Relaxed structures from a DFT study of these cases:
- MoCl5 adsorbed on a full inhibitor layer of ethanol (bound by EtOH + OH* → C2H5O* + H2O; 3.4 per nm²) on amorphous MoO3 with 4.1 OH per nm² (a model of molybdenum's native oxide)
- the reaction [C2H5O]* + MoCl5 → Cl* + [C2H5O]MoCl4 at a full inhibitor layer of ethanol (bound by EtOH + OH* → C2H5O* + H2O; 3.4 per nm²) on amorphous MoO3 with 4.1 OH per nm² (a model of molybdenum's native oxide)
- the reaction O-H* + MoCl5 → O-MoCl4* + HCl at a full inhibitor layer of ethanol (bound by EtOH + OH* → C2H5O* + H2O; 3.4 per nm²) on amorphous MoO3 with 4.1 OH per nm² (a model of molybdenum's native oxide)
- MoCl5 adsorbed on a full inhibitor layer of ethanol (bound by EtOH + OH* → C2H5O* + H2O; 3.4 per nm²), less one molecule per cell, on amorphous MoO3 with 4.1 OH per nm² (a model of molybdenum's native oxide)
- the reaction O-H* + MoCl5 → O-MoCl4* + HCl at a full inhibitor layer of ethanol (bound by EtOH + OH* → C2H5O* + H2O; 3.4 per nm²), less one molecule per cell, on amorphous MoO3 with 4.1 OH per nm² (a model of molybdenum's native oxide)
- the reaction [C2H5O]* + MoCl5 → Cl* + [C2H5O]MoCl4 at a full inhibitor layer of ethanol (bound by EtOH + OH* → C2H5O* + H2O; 3.4 per nm²), less one molecule per cell, on amorphous MoO3 with 4.1 OH per nm² (a model of molybdenum's native oxide)
- the reaction MoCl5 → MoCl4* + Cl* at a full inhibitor layer of ethanol (bound by EtOH + OH* → C2H5O* + H2O; 3.4 per nm²), less one molecule per cell, on amorphous MoO3 with 4.1 OH per nm² (a model of molybdenum's native oxide)

They can include metastable forms and reference structures, such as a clean host or a free molecule. Learned potentials proposed many of the starting structures, and made any amorphous part.

A slab (C10Cl5H26Mo25O75, net moment 1 μB), relaxed in r2SCAN+rVV10 with the first 43 atoms held:
141
Lattice="13 0 0 -6.5 11.2583 0 0 0 30" pbc="T T F"
O -2.151 4.494 6
O -0.95 9.185 7.229
O 8.567 1.091 7.396
Mo -2.117 4.834 7.626
O -1.539 6.527 7.747
O 6.435 5.624 7.984
O 9.152 5.327 8.115
O -0.499 4.087 8.322
O 10.257 3.019 8.43
O 5.813 8.746 8.506
O 2.169 2.164 8.592
O 3.189 4.625 8.637
Mo -1.074 8.255 8.609
O 0.763 7.199 8.722
Mo 8.963 1.84 8.828
O 2.924 8.847 8.979
O 7.749 3.328 9.081
Mo 7.602 5.463 9.164
O -2.623 8.65 9.317
O 4.824 2.537 9.488
Mo 2.947 3.269 9.6
O 0.022 9.267 9.84
O 9.829 0.616 9.915
O -0.38 1.605 9.937
O 7.693 7.056 9.885
Mo 1.635 8.255 9.87
Mo -0.291 3.282 9.985
O -5.095 9.765 10.029
O 7.378 1.193 10.089
Mo 6.277 8.704 10.109
O -2.503 11.09 10.23
Mo 6.331 2.698 10.397
O 1.331 3.843 10.587
O 6.424 4.612 10.554
O -1.199 6.78 10.633
O 5.244 7.024 10.683
O 5.21 9.742 10.908
Mo -3.538 9.984 10.949
O 9.081 5.018 10.977
O -1.529 3.874 11.064
O 2.178 7.141 11.236
O 3.85 4.557 11.278
O 2.118 9.838 11.312
O 3.017 2.063 11.457
Mo 9.03 0.248 11.633
O 9.084 2.444 11.682
Mo 4.899 5.771 11.888
O -2.747 8.549 11.967
O 6.007 2.49 12.067
Mo 9.685 4.029 12.27
Mo -1.532 7.198 12.264
O -4.072 10.903 12.344
O 7.012 8.285 12.418
O 10.329 0.181 12.676
O 0.113 7.758 12.781
O 7.562 0.544 12.895
O -2.083 5.649 12.901
Mo 2.735 1.713 13.142
O 0.824 1.884 13.089
O 6.154 5.161 13.099
O 3.924 6.662 13.074
Mo 1.977 7.263 13.222
O 4.605 0.88 13.506
O 11.047 2.98 13.507
O 8.618 4.379 13.615
O 3.205 3.153 13.869
Mo 6.282 1.268 13.962
Mo 7.117 8.408 14.144
O 2.374 8.636 14.111
Mo -0.58 2.16 14.29
O 1.575 5.988 14.259
O -2.028 7.772 14.395
O 6.584 2.936 14.61
O -4.498 9.322 14.573
O 7.402 6.705 14.837
Mo 6.858 4.877 14.855
O 5.694 9.202 14.862
O 2.391 0.757 14.984
O 11.953 0.662 15.086
O 6.45 0.342 15.391
O 0.021 3.192 15.482
O 5.443 5.052 15.721
H -0.89 5.677 15.689
H -1.388 10.761 15.744
O -2.202 10.206 15.835
H 1.474 9.725 15.938
Mo -1.975 8.193 16.069
O 3.375 10.395 16.147
O 8.055 4.493 16.312
Mo -4.073 10.866 16.349
O -0.35 8.381 16.474
Mo 5.15 10.321 16.549
H -1.957 4.596 16.577
O -5.797 10.525 16.632
C -1.372 5.513 16.657
C 2.255 9.677 16.687
O 9.296 2.114 16.812
H 2.564 8.635 16.814
O -2.345 6.572 16.914
O -3.637 8.9 17.119
H 7.511 7.959 17.196
H 4.75 1.992 17.252
H 0.032 1.813 17.414
O 6.692 2.438 17.549
H 0.365 4.665 17.532
O 5.109 8.917 17.469
Mo 8.328 3.213 17.624
O 2.861 0.552 17.677
H 7.931 0.046 17.823
C -0.353 5.452 17.765
H 0.195 6.393 17.84
C -4.622 8.117 17.846
O 11.667 0.347 17.862
C 5.338 2.493 18.024
H 8.833 7.147 18.041
C 1.809 10.297 17.989
H 5.05 3.545 18.077
C -0.626 1.524 18.237
H 11.62 2.31 18.36
H 1 9.688 18.394
O 9.721 4.243 18.589
H -0.825 5.24 18.724
H 2.619 10.334 18.72
H 7.388 9.702 18.93
C -5.024 8.807 19.124
H 5.551 0.77 19.298
Cl 7.139 5.014 19.292
H 0.933 0.559 19.366
C 5.198 1.799 19.357
C 0.145 1.297 19.514
H 4.139 1.783 19.615
H 7.366 8.122 19.715
H -4.145 9.076 19.71
Cl 8.643 2.041 19.84
H 0.613 2.237 19.815
H 5.75 2.329 20.132
H -0.517 0.972 20.317
Mo 9.391 4.463 20.362
Cl -3.005 6.619 20.656
Cl -1.652 3.704 21.233
Cl 8.142 4.175 22.232

A slab (C10Cl5H26Mo25O75, net moment 1 μB), relaxed in r2SCAN+rVV10 with the first 43 atoms held:
141
Lattice="13 0 0 -6.5 11.2583 0 0 0 30" pbc="T T F"
O -2.151 4.494 6
O -0.95 9.185 7.229
O 8.567 1.091 7.396
Mo -2.117 4.834 7.626
O -1.539 6.527 7.747
O 6.435 5.624 7.984
O 9.152 5.327 8.115
O -0.499 4.087 8.322
O 10.257 3.019 8.43
O 5.813 8.746 8.506
O 2.169 2.164 8.592
O 3.189 4.625 8.637
Mo -1.074 8.255 8.609
O 0.763 7.199 8.722
Mo 8.963 1.84 8.828
O 2.924 8.847 8.979
O 7.749 3.328 9.081
Mo 7.602 5.463 9.164
O -2.623 8.65 9.317
O 4.824 2.537 9.488
Mo 2.947 3.269 9.6
O 0.022 9.267 9.84
O 9.829 0.616 9.915
O -0.38 1.605 9.937
O 7.693 7.056 9.885
Mo 1.635 8.255 9.87
Mo -0.291 3.282 9.985
O -5.095 9.765 10.029
O 7.378 1.193 10.089
Mo 6.277 8.704 10.109
O -2.503 11.09 10.23
Mo 6.331 2.698 10.397
O 1.331 3.843 10.587
O 6.424 4.612 10.554
O -1.199 6.78 10.633
O 5.244 7.024 10.683
O 5.21 9.742 10.908
Mo -3.538 9.984 10.949
O 9.081 5.018 10.977
O -1.529 3.874 11.064
O 2.178 7.141 11.236
O 3.85 4.557 11.278
O 2.118 9.838 11.312
O 3.02 2.068 11.459
Mo 9.027 0.25 11.63
O 9.097 2.444 11.671
Mo 4.9 5.773 11.886
O -2.748 8.549 11.969
O 6.011 2.491 12.068
Mo 9.695 4.028 12.266
Mo -1.53 7.199 12.264
O -4.071 10.913 12.339
O 7.018 8.283 12.42
O 10.332 0.178 12.661
O 0.116 7.753 12.776
O 7.574 0.56 12.909
O -2.083 5.649 12.903
O 0.863 1.953 13.137
O 6.185 5.186 13.071
O 3.921 6.652 13.08
Mo 2.768 1.728 13.152
Mo 1.977 7.25 13.221
O 4.621 0.857 13.492
O 11.069 2.969 13.518
O 8.63 4.352 13.622
O 3.288 3.16 13.863
Mo 6.284 1.276 13.969
Mo 7.157 8.377 14.147
O 2.364 8.625 14.111
Mo -0.593 2.091 14.296
O 1.564 5.975 14.255
O -2.009 7.776 14.393
O 6.539 2.958 14.613
O -4.501 9.358 14.572
Mo 6.868 4.891 14.836
O 7.535 6.677 14.805
O 11.941 0.495 14.883
O 5.716 9.068 14.919
O 2.432 0.788 14.996
O 6.452 0.358 15.403
O -0.098 2.973 15.646
O 5.437 5.182 15.642
H -0.992 5.603 15.672
H -1.39 10.754 15.742
O -2.202 10.198 15.833
H 1.437 9.683 15.973
Mo -1.997 8.181 16.073
O 3.351 10.339 16.122
O 7.982 4.464 16.345
Mo -4.073 10.878 16.347
O -0.382 8.337 16.528
Mo 5.128 10.365 16.494
H -2.093 4.563 16.572
C -1.481 5.463 16.641
O -5.808 10.577 16.618
C 2.249 9.61 16.688
O 9.028 1.997 16.788
H 4.016 2.986 16.79
H 2.558 8.563 16.767
O -2.424 6.554 16.878
O -3.654 8.905 17.107
H 7.461 8.055 17.279
H 0.212 4.559 17.543
O 11.597 0.548 17.631
O 6.489 2.483 17.648
Mo 8.174 3.156 17.638
O 5.174 9.072 17.568
O 2.866 0.523 17.701
C 4.215 3.258 17.827
C -0.469 5.384 17.755
H 0.118 6.301 17.814
H 4.498 4.309 17.873
C -4.631 8.163 17.88
H 1.493 11.206 17.913
C 1.862 10.188 18.027
H 8.783 7.171 18.051
H 5.009 1.33 18.413
C 5.291 2.383 18.429
H 3.298 3.106 18.397
H 1.061 9.573 18.441
H 0.392 0.873 18.554
O 9.638 4.051 18.605
H -0.954 5.211 18.715
H 2.7 10.186 18.726
C 12.326 1.003 18.769
H -0.879 2.074 18.856
H -5.389 9.843 19.001
C -4.921 8.875 19.177
Cl 7.132 5.105 19.322
H 5.539 2.69 19.448
H -4.004 9.027 19.746
H 7.399 8.265 19.773
Cl 8.334 2.012 19.885
H 5.528 10.431 19.872
C 11.899 0.248 20.006
H 10.855 0.456 20.24
Mo 9.309 4.384 20.365
Cl -2.943 6.498 20.614
H 12.509 0.565 20.853
Cl -1.769 3.504 21.226
Cl 8.086 4.19 22.263

A slab (C10H26Mo24O75), relaxed in r2SCAN+rVV10 with the first 43 atoms held:
135
Lattice="13 0 0 -6.5 11.2583 0 0 0 27.5" pbc="T T F"
O -2.151 4.494 6
O -0.95 9.185 7.229
O 8.567 1.091 7.396
Mo -2.117 4.834 7.626
O -1.539 6.527 7.747
O 6.435 5.624 7.984
O 9.152 5.327 8.115
O -0.499 4.087 8.322
O 10.257 3.019 8.43
O 5.813 8.746 8.506
O 2.169 2.164 8.592
O 3.189 4.625 8.637
Mo -1.074 8.255 8.609
O 0.763 7.199 8.722
Mo 8.963 1.84 8.828
O 2.924 8.847 8.979
O 7.749 3.328 9.081
Mo 7.602 5.463 9.164
O -2.623 8.65 9.317
O 4.824 2.537 9.488
Mo 2.947 3.269 9.6
O 0.022 9.267 9.84
O 9.829 0.616 9.915
O -0.38 1.605 9.937
O 7.693 7.056 9.885
Mo 1.635 8.255 9.87
Mo -0.291 3.282 9.985
O -5.095 9.765 10.029
O 7.378 1.193 10.089
Mo 6.277 8.704 10.109
O -2.503 11.09 10.23
Mo 6.331 2.698 10.397
O 1.331 3.843 10.587
O 6.424 4.612 10.554
O -1.199 6.78 10.633
O 5.244 7.024 10.683
O 5.21 9.742 10.907
Mo -3.538 9.984 10.949
O 9.081 5.018 10.977
O -1.529 3.874 11.064
O 2.178 7.141 11.236
O 3.85 4.557 11.278
O 2.118 9.838 11.312
O 3.002 2.069 11.461
Mo 9.03 0.249 11.627
O 9.09 2.444 11.668
Mo 4.899 5.77 11.887
O -2.745 8.554 11.98
O 6.009 2.492 12.068
Mo 9.686 4.025 12.269
Mo -1.523 7.207 12.262
O -4.082 10.908 12.339
O 7.008 8.287 12.447
O 10.329 0.182 12.667
O 0.132 7.765 12.75
O 7.561 0.554 12.874
O -2.097 5.673 12.916
O 6.157 5.145 13.084
O 3.923 6.661 13.079
Mo 2.751 1.725 13.152
O 0.85 1.953 13.175
Mo 1.979 7.258 13.222
O 4.606 0.848 13.465
O 11.075 2.971 13.498
O 8.614 4.347 13.613
Mo 6.272 1.246 13.944
O 3.285 3.151 13.864
O 2.346 8.629 14.131
O 1.554 5.978 14.243
Mo 7.15 8.37 14.173
Mo -0.623 2.078 14.316
O -1.894 7.816 14.419
O 6.536 2.906 14.643
O -4.487 9.317 14.616
O 7.472 6.663 14.823
O 11.953 0.459 14.882
Mo 6.828 4.866 14.857
O 2.442 0.761 14.995
O 5.722 9.074 14.964
O 6.436 0.258 15.332
O -0.151 2.959 15.675
O 5.396 5.133 15.671
H -1.382 10.722 15.708
H -0.978 5.623 15.804
O 9.408 1.939 15.876
O -2.198 10.183 15.882
Mo -2.016 8.176 16.104
H 1.404 9.734 16.131
O 3.357 10.275 16.172
O 7.97 4.453 16.313
H -2.273 4.568 16.339
Mo -4.057 10.898 16.378
Mo 5.137 10.371 16.512
C -1.666 5.429 16.632
O -0.445 8.25 16.713
H 2.518 8.485 16.71
O -5.792 10.613 16.662
O -2.596 6.536 16.79
C 2.269 9.548 16.761
Mo 8.548 2.819 17.043
O -3.662 8.917 17.162
H 7.405 8.196 17.32
H 4.604 2.869 17.35
O 11.573 0.583 17.612
O 7.059 1.869 17.553
O 5.232 9.106 17.623
O 2.908 0.575 17.704
H -0.207 4.39 17.775
C -0.922 5.201 17.921
C -4.664 8.175 17.892
H 8.677 7.143 17.957
H -0.366 6.098 18.201
C 2.039 10.004 18.184
H 1.812 11.07 18.218
C 5.06 2.961 18.337
H 0.385 1.022 18.45
O 9.546 3.104 18.387
H 5.54 3.939 18.411
H 5.57 0.869 18.502
C 6.053 1.847 18.571
H 1.182 9.457 18.579
C 12.323 1.163 18.672
H -0.903 2.231 18.656
H -1.612 4.934 18.721
H 2.906 9.8 18.813
H 4.263 2.903 19.079
H -5.181 9.825 19.184
C -4.864 8.783 19.259
H 6.543 1.934 19.546
H 7.359 8.23 19.79
H -3.942 8.74 19.84
C 11.93 0.531 19.988
H 5.593 10.711 19.967
H 10.878 0.726 20.203
H -0.467 0.956 20.792

A slab (C10H26Mo24O75), relaxed in r2SCAN+rVV10 with the first 43 atoms held:
135
Lattice="13 0 0 -6.5 11.2583 0 0 0 27.5" pbc="T T F"
O -2.151 4.494 6
O -0.95 9.185 7.229
O 8.567 1.091 7.396
Mo -2.117 4.834 7.626
O -1.539 6.527 7.747
O 6.435 5.624 7.984
O 9.152 5.327 8.115
O -0.499 4.087 8.322
O 10.257 3.019 8.43
O 5.813 8.746 8.506
O 2.169 2.164 8.592
O 3.189 4.625 8.637
Mo -1.074 8.255 8.609
O 0.763 7.199 8.722
Mo 8.963 1.84 8.828
O 2.924 8.847 8.979
O 7.749 3.328 9.081
Mo 7.602 5.463 9.164
O -2.623 8.65 9.317
O 4.824 2.537 9.488
Mo 2.947 3.269 9.6
O 0.022 9.267 9.84
O 9.829 0.616 9.915
O -0.38 1.605 9.937
O 7.693 7.056 9.885
Mo 1.635 8.255 9.87
Mo -0.291 3.282 9.985
O -5.095 9.765 10.029
O 7.378 1.193 10.089
Mo 6.277 8.704 10.109
O -2.503 11.09 10.23
Mo 6.331 2.698 10.397
O 1.331 3.843 10.587
O 6.424 4.612 10.554
O -1.199 6.78 10.633
O 5.244 7.024 10.683
O 5.21 9.742 10.907
Mo -3.538 9.984 10.949
O 9.081 5.018 10.977
O -1.529 3.874 11.064
O 2.178 7.141 11.236
O 3.85 4.557 11.278
O 2.118 9.838 11.312
O 3.003 2.062 11.463
Mo 9.032 0.249 11.634
O 9.083 2.447 11.687
Mo 4.894 5.773 11.886
O -2.737 8.558 11.979
O 6.005 2.487 12.066
Mo 9.678 4.036 12.278
Mo -1.518 7.21 12.263
O -4.078 10.898 12.346
O 7.06 8.303 12.41
O 10.327 0.183 12.683
O 0.136 7.774 12.747
O 7.555 0.543 12.879
O -2.094 5.676 12.915
Mo 2.728 1.707 13.147
O 0.815 1.876 13.124
O 6.154 5.141 13.071
O 3.927 6.668 13.08
Mo 1.982 7.271 13.222
O 4.598 0.872 13.499
O 11.049 2.983 13.516
O 8.607 4.385 13.615
O 3.2 3.145 13.876
Mo 6.276 1.252 13.956
Mo 7.146 8.417 14.138
O 2.36 8.645 14.12
Mo -0.592 2.164 14.318
O 1.56 5.998 14.253
O -1.881 7.818 14.424
O 6.577 2.912 14.628
O -4.441 9.271 14.614
O 7.331 6.712 14.831
O 5.733 9.249 14.835
Mo 6.794 4.876 14.853
O 2.407 0.738 14.994
O 11.958 0.664 15.131
O 6.452 0.292 15.362
O 0.006 3.209 15.501
O 5.344 5.051 15.657
H -1.37 10.739 15.745
H -0.98 5.588 15.808
O -2.183 10.192 15.898
Mo -2.001 8.177 16.109
H 1.454 9.709 16.052
O 3.389 10.315 16.151
O 7.955 4.539 16.304
H -2.278 4.555 16.384
Mo -4.051 10.883 16.383
O 9.458 2.038 16.485
Mo 5.167 10.296 16.543
C -1.658 5.416 16.65
O -0.427 8.254 16.709
C 2.292 9.596 16.733
O -5.771 10.528 16.665
O -2.573 6.534 16.794
H 2.577 8.54 16.772
O -3.632 8.913 17.189
Mo 8.39 3.036 17.343
H 7.462 8.111 17.308
H -0.068 1.81 17.409
O 5.163 8.873 17.44
O 2.878 0.596 17.694
O 6.841 2.11 17.717
H -0.176 4.402 17.789
O 11.652 0.282 17.897
C -0.896 5.209 17.933
C -4.629 8.154 17.913
H 8.755 7.141 18.023
H 1.686 11.194 18.035
H 4.87 2.405 18.117
C 1.975 10.147 18.102
C -0.768 1.542 18.204
H 11.416 2.272 18.198
H -0.339 6.112 18.192
H 1.133 9.584 18.508
H 5.478 0.04 18.651
C 5.776 2.166 18.681
H -1.573 4.954 18.749
O 9.148 3.545 18.773
H 2.823 10.048 18.782
H -5.312 9.794 19.141
C -4.903 8.79 19.253
C 5.641 0.836 19.379
H 5.976 2.976 19.389
H 0.768 0.807 19.522
C -0.081 1.49 19.549
H 0.293 2.485 19.797
H 7.363 8.187 19.791
H -3.991 8.843 19.85
H 6.531 0.607 19.965
H 4.776 0.868 20.043
H 12.225 1.176 20.329

A slab (C10Cl4H25Mo25O75, net moment 1 μB), relaxed in r2SCAN+rVV10 with the first 43 atoms held:
139
Lattice="13 0 0 -6.5 11.2583 0 0 0 30" pbc="T T F"
O -2.151 4.494 6
O -0.95 9.185 7.229
O 8.567 1.091 7.396
Mo -2.117 4.834 7.626
O -1.539 6.527 7.747
O 6.435 5.624 7.984
O 9.152 5.327 8.115
O -0.499 4.087 8.322
O 10.257 3.019 8.43
O 5.813 8.746 8.506
O 2.169 2.164 8.592
O 3.189 4.625 8.637
Mo -1.074 8.255 8.609
O 0.763 7.199 8.722
Mo 8.963 1.84 8.828
O 2.924 8.847 8.979
O 7.749 3.328 9.081
Mo 7.602 5.463 9.164
O -2.623 8.65 9.317
O 4.824 2.537 9.488
Mo 2.947 3.269 9.6
O 0.022 9.267 9.84
O 9.829 0.616 9.915
O -0.38 1.605 9.937
O 7.693 7.056 9.885
Mo 1.635 8.255 9.87
Mo -0.291 3.282 9.985
O -5.095 9.765 10.029
O 7.378 1.193 10.089
Mo 6.277 8.704 10.109
O -2.503 11.09 10.23
Mo 6.331 2.698 10.397
O 1.331 3.843 10.587
O 6.424 4.612 10.554
O -1.199 6.78 10.633
O 5.244 7.024 10.683
O 5.21 9.742 10.908
Mo -3.538 9.984 10.949
O 9.081 5.018 10.977
O -1.529 3.874 11.064
O 2.178 7.141 11.236
O 3.85 4.557 11.278
O 2.118 9.838 11.312
O 3.011 2.073 11.435
Mo 9.01 0.253 11.63
O 9.073 2.438 11.657
Mo 4.909 5.766 11.889
O -2.762 8.549 11.96
O 5.983 2.489 12.062
Mo 9.696 4.011 12.257
Mo -1.534 7.196 12.266
O -4.087 10.906 12.348
O 6.948 8.251 12.501
O 10.292 0.193 12.696
O 0.113 7.745 12.79
O 7.517 0.533 12.855
O -2.081 5.65 12.9
Mo 2.725 1.705 13.105
O 0.831 1.89 13.139
O 6.171 5.172 13.105
O 3.925 6.653 13.073
Mo 1.97 7.22 13.228
O 11.136 2.949 13.398
O 4.55 0.817 13.509
O 8.641 4.326 13.617
O 3.224 3.107 13.89
Mo 6.237 1.213 13.957
O 1.556 5.886 14.179
Mo 7.137 8.326 14.215
O 2.346 8.538 14.212
Mo -0.615 2.079 14.33
O -2.049 7.78 14.375
O 6.499 2.924 14.617
O -4.514 9.385 14.619
O 7.507 6.661 14.84
Mo 6.84 4.783 14.865
O 12.082 0.441 14.953
O 2.345 0.74 15.016
O 5.732 9.025 15.035
O 6.507 0.329 15.354
O 0.003 3.042 15.568
O 5.461 5.15 15.726
H -0.632 5.852 15.778
O -2.268 10.155 15.793
O 10.27 2.461 15.867
Mo -1.876 8.244 16.035
H 1.601 9.612 16.001
Mo -4.004 10.683 16.143
O 8.056 4.399 16.277
O 3.43 10.416 16.296
O -0.233 8.408 16.362
H -1.73 4.693 16.474
Mo 5.205 10.365 16.596
C -1.193 5.619 16.689
O -5.677 10.481 16.713
C 2.185 9.949 16.851
Mo 9.159 3.065 17.012
O -2.201 6.628 16.955
O -3.614 8.816 17.137
H 1.713 10.846 17.257
H 7.489 8.059 17.405
O 8.187 1.789 17.522
H 2.807 7.97 17.461
O 3.035 0.496 17.734
O 11.761 0.584 17.694
H 0.466 4.692 17.651
O 5.298 9.103 17.702
C -0.263 5.475 17.865
H 8.82 6.985 17.874
C -4.533 8.016 17.895
C 2.364 8.874 17.885
H 0.279 6.406 18.039
H 0.647 1.098 18.29
H 1.372 8.624 18.259
Cl 5.367 2.924 18.398
O 10.046 3.675 18.517
C -0.381 1.205 18.644
H -0.626 2.27 18.633
H 2.974 9.207 18.725
H -0.82 5.211 18.765
Cl -0.729 11.035 18.85
Mo 3.974 1.233 19.019
C -4.629 8.551 19.305
H -4.968 9.589 19.299
Cl 2.454 2.905 19.599
H 7.877 4.783 19.694
H -3.658 8.51 19.803
C 9.67 3.605 19.903
H 7.652 7.963 19.879
C 12.432 0.589 20.011
H 6.131 10.775 19.985
H 9.146 2.66 20.073
H 9.339 5.724 20.059
C 8.809 4.793 20.264
H 11.412 0.741 20.369
H 10.605 3.6 20.47
H 0.128 1.053 20.712
Cl 3.594 0.354 21.088
H 8.559 4.76 21.325

A slab (C10H26Mo24O75), relaxed in r2SCAN+rVV10 with the first 43 atoms held:
135
Lattice="13 0 0 -6.5 11.2583 0 0 0 27.5" pbc="T T F"
O -2.151 4.494 6
O -0.95 9.185 7.229
O 8.567 1.091 7.396
Mo -2.117 4.834 7.626
O -1.539 6.527 7.747
O 6.435 5.624 7.984
O 9.152 5.327 8.115
O -0.499 4.087 8.322
O 10.257 3.019 8.43
O 5.813 8.746 8.506
O 2.169 2.164 8.592
O 3.189 4.625 8.637
Mo -1.074 8.255 8.609
O 0.763 7.199 8.722
Mo 8.963 1.84 8.828
O 2.924 8.847 8.979
O 7.749 3.328 9.081
Mo 7.602 5.463 9.164
O -2.623 8.65 9.317
O 4.824 2.537 9.488
Mo 2.947 3.269 9.6
O 0.022 9.267 9.84
O 9.829 0.616 9.915
O -0.38 1.605 9.937
O 7.693 7.056 9.885
Mo 1.635 8.255 9.87
Mo -0.291 3.282 9.985
O -5.095 9.765 10.029
O 7.378 1.193 10.089
Mo 6.277 8.704 10.109
O -2.503 11.09 10.23
Mo 6.331 2.698 10.397
O 1.331 3.843 10.587
O 6.424 4.612 10.554
O -1.199 6.78 10.633
O 5.244 7.024 10.683
O 5.21 9.742 10.907
Mo -3.538 9.984 10.949
O 9.081 5.018 10.977
O -1.529 3.874 11.064
O 2.178 7.141 11.236
O 3.85 4.557 11.278
O 2.118 9.838 11.312
O 3.005 2.064 11.456
Mo 9.034 0.25 11.633
O 9.083 2.442 11.672
Mo 4.894 5.773 11.885
O -2.741 8.553 11.972
O 6.006 2.495 12.068
Mo 9.68 4.027 12.274
Mo -1.53 7.197 12.263
O -4.08 10.903 12.343
O 7.061 8.296 12.406
O 10.326 0.179 12.685
O 0.119 7.75 12.772
O 7.56 0.552 12.885
O -2.09 5.652 12.904
Mo 2.731 1.712 13.142
O 0.83 1.902 13.132
O 6.166 5.158 13.068
O 3.921 6.66 13.082
Mo 1.957 7.186 13.231
O 4.604 0.855 13.465
O 11.05 2.962 13.499
O 8.61 4.363 13.617
Mo 6.266 1.265 13.939
O 3.24 3.139 13.871
O 1.519 5.813 14.113
Mo 7.17 8.401 14.132
Mo -0.594 2.15 14.32
O 2.288 8.463 14.283
O -1.979 7.767 14.396
O 6.542 2.93 14.626
O -4.439 9.294 14.591
Mo 6.807 4.878 14.848
O 7.41 6.7 14.817
O 5.748 9.201 14.855
O 2.443 0.751 14.996
O 12.008 0.617 15.089
O 6.429 0.317 15.356
O -0.018 3.184 15.524
O 5.36 5.124 15.642
H -1.349 10.725 15.715
H -0.874 5.628 15.823
O -2.164 10.173 15.849
H 1.502 9.745 16.044
Mo -1.978 8.161 16.076
O 3.435 10.325 16.194
O 9.714 2.169 16.302
O 7.942 4.514 16.319
H -2.122 4.563 16.441
Mo -4.013 10.874 16.368
O -0.365 8.281 16.55
Mo 5.213 10.265 16.543
C -1.52 5.442 16.686
O -5.734 10.531 16.652
C 2.197 10.009 16.838
O -2.459 6.535 16.864
H 4.744 2.858 17.177
O -3.596 8.895 17.163
Mo 8.598 3.025 17.253
H 7.507 8.075 17.296
H 1.86 10.948 17.291
H 0.13 1.699 17.441
H 2.661 7.976 17.377
O 5.283 8.875 17.488
O 2.939 0.559 17.693
O 7.199 1.901 17.661
H 0.013 4.455 17.782
O 11.702 0.292 17.867
C -0.711 5.255 17.944
C -4.584 8.134 17.898
C 2.33 8.901 17.85
H 8.812 7.127 18.019
H 11.59 2.31 18.057
C -0.661 1.523 18.175
C 5.091 2.957 18.206
H -0.158 6.168 18.176
H 5.539 3.946 18.333
H 1.346 8.725 18.284
H 5.622 0.876 18.422
C 6.073 1.863 18.55
O 9.374 3.546 18.669
H 3.025 9.159 18.65
H -1.358 4.998 18.783
H 4.22 2.883 18.859
H -5.284 9.779 19.108
C -4.863 8.782 19.232
C -0.109 1.491 19.581
H 6.445 1.954 19.575
H 0.683 0.747 19.671
H 0.313 2.469 19.82
H 7.412 8.176 19.777
H -3.95 8.853 19.826
H 12.104 1.269 20.303
